Relaxed structures: P42/mnm SnO2(110) on P42/mnm GeO2(100)

3 cells of SnO2(110) on 5 of GeO2(100), with [1-11] along [012]; the film is strained by +0.9% and −3.0% in the plane and +0.0% along its normal. The learned potential PET-MAD placed the film on the substrate, for up to three pairs of terminations. DFT then relaxed up to 6 Å on each side of the interface, with the rest of the substrate held and the rest of the film rigid, and the same atoms of each slab alone.

The strained slab of P42/mnm SnO2(110) alone (72 O and 36 Sn atoms), relaxed in r2SCAN+rVV10:
108
Lattice="-5.7505 4.3996 0 -2.8753 -8.7991 0 0 0 33.6" pbc="T T F"
O -2.982 -8.47 7.055
O -5.858 -2.603 7.055
O -2.983 -1.136 7.055
O -6.368 -5.244 8.174
O -3.493 -3.777 8.174
Sn -7.268 -3.391 8.208
Sn -4.393 -1.924 8.208
Sn -1.518 -0.458 8.208
O -6.368 2.088 8.174
O -2.414 -5.949 8.342
O -5.289 -0.083 8.343
O -2.414 1.383 8.342
Sn -4.397 -5.587 8.52
Sn -1.522 -4.12 8.52
Sn -4.397 1.746 8.52
O -2.93 -8.575 9.675
O -5.805 -2.709 9.675
O -2.931 -1.242 9.674
O -4.411 -5.559 10.497
O -1.536 -4.092 10.497
O -4.411 1.774 10.497
Sn -2.956 -8.527 11.711
Sn -5.831 -2.661 11.711
O -7.84 -2.248 11.748
Sn -2.955 -1.195 11.711
O -4.965 -0.782 11.748
O -2.09 0.685 11.748
Sn -5.834 -6.32 11.819
Sn -2.959 -4.854 11.819
O -6.703 -4.527 11.795
O -3.827 -3.061 11.794
O -0.952 -1.594 11.795
Sn -5.834 1.012 11.819
O -4.395 -5.591 13.069
O -1.519 -4.124 13.069
O -4.395 1.742 13.069
O -2.958 -8.524 13.811
O -5.833 -2.658 13.811
O -2.958 -1.191 13.811
O -2.394 -5.991 15.12
Sn -4.395 -5.592 15.12
O -6.395 -5.192 15.119
Sn -1.52 -4.125 15.12
O -3.52 -3.726 15.119
Sn -7.27 -3.392 15.12
Sn -4.395 -1.925 15.12
Sn -1.52 -0.459 15.12
O -5.269 -0.125 15.12
O -2.394 1.342 15.12
Sn -4.395 1.741 15.12
O -6.395 2.141 15.119
O -2.957 -8.524 16.428
O -5.832 -2.658 16.428
O -2.957 -1.191 16.428
O -4.395 -5.591 17.171
O -1.52 -4.124 17.171
O -4.395 1.742 17.171
Sn -2.958 -8.525 18.48
Sn -5.832 -6.325 18.479
Sn -2.957 -4.858 18.479
O -6.707 -4.524 18.48
O -3.832 -3.058 18.48
Sn -5.833 -2.659 18.48
O -7.833 -2.259 18.479
O -0.957 -1.591 18.48
Sn -2.958 -1.192 18.48
O -4.958 -0.793 18.479
O -2.083 0.674 18.479
Sn -5.832 1.008 18.479
O -4.395 -5.591 19.788
O -1.519 -4.124 19.788
O -4.395 1.742 19.788
O -2.958 -8.524 20.53
O -5.833 -2.658 20.53
O -2.958 -1.191 20.53
O -2.39 -5.995 21.817
O -6.401 -5.186 21.84
O -3.526 -3.719 21.84
Sn -7.271 -3.391 21.78
Sn -4.396 -1.924 21.78
Sn -1.521 -0.458 21.78
O -5.265 -0.129 21.817
O -2.39 1.337 21.817
O -6.401 2.147 21.84
Sn -4.394 -5.594 21.883
Sn -1.519 -4.128 21.883
Sn -4.394 1.738 21.883
O -2.965 -8.509 23.099
O -5.841 -2.643 23.099
O -2.965 -1.176 23.099
O -4.382 -5.616 23.926
O -1.506 -4.149 23.926
O -4.382 1.717 23.926
Sn -2.959 -8.525 25.083
Sn -5.834 -2.659 25.083
Sn -2.959 -1.192 25.083
O -6.73 -4.48 25.319
O -3.855 -3.014 25.319
O -0.979 -1.547 25.319
Sn -5.831 -6.327 25.387
Sn -2.956 -4.86 25.387
O -7.806 -2.314 25.408
O -4.931 -0.848 25.408
O -2.055 0.619 25.408
Sn -5.831 1.006 25.387
O -4.408 -5.563 26.544
O -1.532 -4.097 26.544
O -4.408 1.769 26.544
